Relaxed surfaces of Fe2Mn2N (P4/mmm)

Miller indices refer to the conventional cell with roughly a = 4.0 Å, c = 3.7 Å. A slab's termination, or an adsorbate's site, needn't be the most stable one. Unless it was free, the lattice is the bulk crystal's, which may come from another functional.

A (001) slab (6 Fe, 6 Mn and 3 N atoms, net moment 38.8 μB), relaxed in r2SCAN with the first 5 atoms held:
15
Lattice="3.9004 0 0 0 3.9004 0 0 0 23.9113" pbc="T T F"
Fe 0 0 10.993
Fe 1.95 1.95 10.993
Mn 1.95 0 12.919
Mn 0 1.95 12.919
N 1.95 1.95 12.919
Fe 0 0 7.139
Fe 1.95 1.95 7.127
Mn 1.95 0 9.018
Mn 0 1.95 9.018
N 1.95 1.95 9.106
Fe 0 0 14.868
Fe 1.95 1.95 14.858
Mn 1.95 0 16.712
Mn 0 1.95 16.712
N 1.95 1.95 16.914

A (102) slab (12 Fe, 12 Mn and 6 N atoms, net moment 77.1 μB), relaxed in r2SCAN with the first 10 atoms held:
30
Lattice="3.9004 0 0 0 8.7002 0 0 0 23.7791" pbc="T T F"
Mn 1.95 2.559 10.594
Fe 0 6.909 10.594
Mn 0 0.81 11.458
N 1.95 0.81 11.458
Fe 1.95 5.16 11.458
Fe 0 3.412 12.321
Mn 1.95 7.762 12.321
Fe 1.95 1.663 13.185
Mn 0 6.013 13.185
N 1.95 6.013 13.185
Fe 0 2.69 6.756
Mn 1.95 0.871 7.106
N 1.95 7.745 7.86
Mn 0 7.824 8.041
Fe 1.95 3.166 8.115
Fe 0 1.619 8.884
Mn 1.95 6.127 8.913
Mn 0 4.292 9.691
N 1.95 4.315 9.672
Fe 1.95 8.698 9.69
Mn 1.95 4.192 13.921
Fe 0 8.585 14.047
Mn 0 2.527 14.95
N 1.95 2.483 15.003
Fe 1.95 6.66 15.054
Fe 0 5.107 15.551
Mn 1.95 0.619 15.69
Fe 1.95 3.914 16.39
Mn 0 7.506 16.741
N 1.95 7.702 16.662

A (101) slab (16 Fe, 16 Mn and 8 N atoms, net moment 102.9 μB), relaxed in r2SCAN with the first 16 atoms held:
40
Lattice="3.9004 0 0 0 10.9645 0 0 0 25.2436" pbc="T T F"
Mn 0 2.673 11.251
N 1.95 2.673 11.251
Fe 0 5.415 11.251
Mn 0 8.156 11.251
N 1.95 8.156 11.251
Fe 0 10.897 11.251
Mn 1.95 1.286 12.622
Fe 1.95 4.027 12.622
Mn 1.95 6.768 12.622
Fe 1.95 9.509 12.622
Fe 0 2.64 13.992
Mn 0 5.381 13.992
N 1.95 5.381 13.992
Fe 0 8.122 13.992
Mn 0 10.863 13.992
N 1.95 10.863 13.992
Mn 1.95 6.863 7.141
Fe 1.95 9.359 7.401
N 1.95 5.374 8.434
Mn 0 5.447 8.545
Fe 0 8.177 8.49
Mn 0 10.951 8.497
N 1.95 10.959 8.465
Fe 0 2.64 8.743
Fe 1.95 1.35 9.815
Mn 1.95 4.066 9.836
Fe 1.95 6.813 9.852
Mn 1.95 9.609 9.935
Mn 1.95 3.888 15.275
Fe 1.95 1.227 15.415
Mn 1.95 9.445 15.424
Fe 1.95 6.648 15.515
Fe 0 5.333 16.511
Fe 0 10.936 16.533
N 1.95 8.084 16.74
Mn 0 2.644 16.791
N 1.95 2.66 16.853
Mn 0 8.002 16.913
Fe 1.95 4.476 17.684
Mn 1.95 0.98 18.043
